Relaxed structures from a DFT study of EtOH adsorbed on a free monolayer of h-BN

They can include metastable forms and reference structures, such as a clean host or a free molecule. Learned potentials proposed many of the starting structures, and made any amorphous part.

A slab (B25C2H6N25O), relaxed in r2SCAN+rVV10 with the first atom held:
59
Lattice="12.5026 0 0 -6.2513 10.8276 0 0 0 21" pbc="T T F"
B 0 1.444 5.028
N 3.754 0.719 5.049
N 6.255 0.719 5.049
N 8.755 0.719 5.042
N 11.255 0.719 5.025
B 2.507 1.444 5.046
B 5.005 1.442 5.048
B 7.504 1.442 5.045
B 10.004 1.442 5.03
N 0.002 2.885 5.013
N 2.504 2.885 5.033
N 5.004 2.885 5.046
N 7.505 2.885 5.044
N 10.005 2.885 5.029
B -1.247 3.607 5.025
B 1.254 3.607 5.037
B 3.754 3.607 5.044
B 6.254 3.607 5.048
B 8.754 3.607 5.04
N 1.253 5.05 5.043
N -1.247 5.05 5.036
N 3.754 5.05 5.047
N 6.254 5.05 5.05
N 8.755 5.05 5.045
B -2.497 5.772 5.045
B 0.004 5.772 5.044
B 2.503 5.771 5.05
N 3.754 9.382 5.047
B 2.503 10.103 5.047
B 5.003 10.103 5.04
N 1.253 0.72 5.07
B 5.004 5.772 5.052
B 7.504 5.772 5.051
N -2.498 7.216 5.052
N 0.003 7.216 5.051
N 2.504 7.216 5.053
N 5.004 7.216 5.053
N 7.504 7.216 5.056
B -3.748 7.937 5.057
B -1.247 7.937 5.053
B 1.253 7.937 5.053
B 3.753 7.937 5.053
B 6.254 7.936 5.055
N -3.748 9.382 5.06
N -1.247 9.382 5.055
N 1.253 9.381 5.052
N 6.254 9.382 5.053
B -4.998 10.101 5.06
B -2.497 10.103 5.056
B 0.003 10.103 5.052
H 1.135 1.319 7.392
H -1.039 2.208 7.633
H 5.573 10.542 7.779
O 0.946 1.873 8.157
C -0.444 1.757 8.44
C 11.63 0.321 8.668
H 10.56 0.264 8.882
H -0.609 2.356 9.337
H 5.927 10.712 9.504

A slab (B25C2H6N25O), relaxed in r2SCAN+rVV10 with the first atom held:
59
Lattice="12.5026 0 0 -6.2513 10.8276 0 0 0 21" pbc="T T F"
B 0 1.444 5.028
N 1.254 0.72 5.048
N 3.755 0.72 5.035
N 6.256 0.72 5.044
N 8.757 0.72 5.039
N 11.257 0.721 5.018
B 2.507 1.444 5.04
B 5.007 1.443 5.043
B 7.507 1.442 5.044
B 10.006 1.442 5.034
N 0.004 2.886 5.035
N 2.505 2.886 5.045
N 5.006 2.886 5.046
N 7.506 2.886 5.043
N 10.007 2.886 5.037
B -1.247 3.608 5.038
B 1.254 3.608 5.043
B 3.756 3.608 5.046
B 6.256 3.608 5.045
B 8.757 3.607 5.041
N -1.246 5.051 5.042
N 1.255 5.051 5.046
N 3.755 5.051 5.045
N 6.256 5.051 5.04
N 8.756 5.051 5.039
B -2.496 5.773 5.039
B 0.004 5.773 5.045
B 2.505 5.774 5.047
B 5.006 5.773 5.04
B 7.506 5.773 5.035
N -2.496 7.217 5.034
N 0.005 7.217 5.045
N 2.505 7.217 5.045
N 5.006 7.217 5.031
N 7.506 7.217 5.023
B -3.746 7.937 5.02
B -1.245 7.938 5.039
B 1.255 7.939 5.047
B 3.756 7.939 5.039
B 6.255 7.938 5.017
N -3.746 9.382 5.008
N -1.246 9.382 5.036
N 1.255 9.383 5.046
N 3.756 9.383 5.035
N 6.256 9.382 5.001
B -4.998 10.1 5.009
B -2.495 10.103 5.025
B 0.005 10.104 5.043
B 2.506 10.104 5.042
B 5.005 10.104 5.024
H 0.839 0.369 7.36
H -5.107 8.877 7.638
H -3.114 10.42 7.747
O -5.791 10.777 8.141
C -5.002 9.628 8.434
C -3.54 9.966 8.646
H -2.962 9.067 8.871
H 7.068 9.203 9.341
H -3.424 10.671 9.471

A slab (B25C2H6N25O), relaxed in r2SCAN+rVV10 with the first atom held:
59
Lattice="12.5026 0 0 -6.2513 10.8276 0 0 0 21" pbc="T T F"
B 0 1.444 5.028
N 1.25 0.722 5.033
N 3.75 0.722 5.027
N 6.251 0.722 5.018
N 8.751 0.721 5.011
N 11.252 0.722 5.031
B 2.501 1.444 5.028
B 5.001 1.444 5.022
B 7.501 1.444 5.012
B 10 1.446 5.005
N -0.001 2.888 5.03
N 2.5 2.887 5.024
N 5.001 2.887 5.021
N 7.501 2.887 5.007
N 10.001 2.886 4.979
B -1.254 3.611 5.008
B 1.25 3.609 5.017
B 3.751 3.609 5.021
B 6.252 3.609 5.016
B 8.752 3.609 4.999
N -1.25 5.053 4.98
N 1.25 5.053 5.002
N 3.751 5.053 5.018
N 6.251 5.053 5.017
N 8.752 5.052 5
B -2.501 5.773 4.995
B -0.002 5.774 4.994
B 2.501 5.775 5.011
B 5.002 5.774 5.02
B 7.503 5.773 5.014
N -2.501 7.218 5.007
N 0 7.218 5.007
N 2.5 7.218 5.015
N 5.001 7.218 5.024
N 7.501 7.218 5.021
B -3.751 7.939 5.019
B -1.251 7.94 5.011
B 1.25 7.94 5.014
B 3.751 7.94 5.022
B 6.252 7.939 5.026
N -3.751 9.384 5.027
N -1.251 9.384 5.02
N 1.25 9.384 5.019
N 3.751 9.384 5.024
N 6.251 9.384 5.032
B -5.001 10.105 5.031
B -2.501 10.105 5.025
B 0 10.106 5.019
B 2.5 10.106 5.019
B 5.001 10.105 5.03
H 0.241 4.593 7.586
H -1.651 6.228 7.643
H -1.157 2.767 7.837
O -1.558 3.628 7.987
C -0.53 4.543 8.367
C -1.166 5.897 8.563
H -0.412 6.636 8.84
H -0.046 4.211 9.294
H -1.919 5.854 9.351

A slab (B25C2H6N25O), relaxed in r2SCAN+rVV10 with the first atom held:
59
Lattice="12.5026 0 0 -6.2513 10.8276 0 0 0 21" pbc="T T F"
B 0 1.444 5.028
N 1.253 0.721 5.028
N 3.752 0.722 4.962
N 6.252 0.722 5.003
N 8.753 0.722 5.024
N 11.254 0.722 5.029
B 2.506 1.444 4.987
B 5.002 1.443 4.984
B 7.503 1.444 5.015
B 10.003 1.444 5.028
N 0.002 2.887 5.029
N 2.502 2.887 5.002
N 5.002 2.887 4.993
N 7.503 2.887 5.015
N 10.004 2.887 5.028
B -1.25 3.61 5.028
B 1.252 3.61 5.017
B 3.754 3.61 4.998
B 6.253 3.609 5.007
B 8.753 3.61 5.02
N -1.249 5.053 5.024
N 1.252 5.053 5.022
N 3.752 5.053 5.011
N 6.253 5.053 5.01
N 8.753 5.053 5.015
B -2.5 5.776 5.016
B 0.001 5.775 5.023
B 2.502 5.775 5.018
B 5.003 5.775 5.011
B 7.503 5.775 5.01
N -2.499 7.218 5.005
N 0.001 7.218 5.021
N 2.502 7.218 5.022
N 5.002 7.218 5.014
N 7.503 7.218 5.001
B -3.749 7.941 4.992
B -1.25 7.941 5.011
B 1.251 7.94 5.022
B 3.752 7.94 5.02
B 6.253 7.939 5.007
N -3.75 9.383 4.964
N -1.25 9.384 5.002
N 1.251 9.384 5.021
N 3.752 9.384 5.024
N 6.253 9.383 5.006
B -4.998 10.1 4.997
B -2.501 10.104 4.983
B 0 10.105 5.009
B 2.502 10.105 5.024
B 5.003 10.105 5.021
H 1.905 0.443 7.394
H 3.667 2.224 7.746
H 4.816 0.886 7.897
O -3.925 10.663 8.012
C 4.082 1.487 8.438
C 2.989 0.605 9.01
H 4.596 2.03 9.235
H 2.266 1.209 9.572
H -2.84 10.702 9.702
